Relaxed structures from a DFT study of the gas-phase reaction Al(CH3)3 + SiH3NHSiH3 → Al(N(SiH3)2)(CH3)2 + CH4; second reactant: a molecular model of an imide bridge, surface modeled: silicon nitride

They can include metastable forms and fragments. Learned potentials proposed many of the starting structures.

The reactants' complex (1 Al, 3 C, 16 H, 1 N and 2 Si atoms, singlet), relaxed in ωB97X-D3(BJ):
23
pbc="F F F"
Al 0.645 -0.437 0.561
C 2.207 0.708 0.958
H 2.694 1.129 0.061
H 1.953 1.555 1.623
H 2.984 0.13 1.49
C 0.818 -1.792 -0.87
H -0.15 -2.175 -1.237
H 1.349 -2.665 -0.447
H 1.405 -1.478 -1.749
C -0.413 -0.983 2.143
H 0.226 -1.648 2.754
H -0.692 -0.141 2.801
H -1.331 -1.558 1.931
Si -0.117 1.179 -2.043
H -0.801 0.102 -2.79
H -0.602 2.502 -2.512
H 1.351 1.11 -2.17
N -0.601 0.981 -0.344
H -0.389 1.818 0.195
Si -2.298 0.499 -0.118
H -2.707 0.851 1.257
H -3.128 1.256 -1.094
H -2.405 -0.944 -0.403
